Relaxed structures from a DFT study of gaseous SiFCl2; name: dichlorofluorosilyl radical

They can include metastable forms and fragments. An ion may have rearranged or come apart. Learned potentials proposed many of the starting structures.

The neutral form of SiFCl2 (2 Cl, 1 F and 1 Si atoms, doublet), relaxed in ωB97X-D3(BJ):
4
pbc="F F F"
Si 0.302 -0.053 -0.394
F -0.504 -1.425 -0.483
Cl -1.039 1.473 -0.536
Cl 1.24 0.005 1.413

The cation of SiFCl2 (2 Cl, 1 F and 1 Si atoms, charge +1, singlet), relaxed in ωB97X-D3(BJ):
4
pbc="F F F"
Si -0.027 -0.061 -0.013
F -0.65 -1.437 -0.314
Cl -0.842 1.495 -0.814
Cl 1.519 0.003 1.142

The anion of SiFCl2 (2 Cl, 1 F and 1 Si atoms, charge -1, singlet), relaxed in ωB97X-D3(BJ):
4
pbc="F F F"
Si 0.445 -0.132 -0.625
F -0.595 -1.39 -0.341
Cl -1.061 1.482 -0.478
Cl 1.21 0.04 1.444
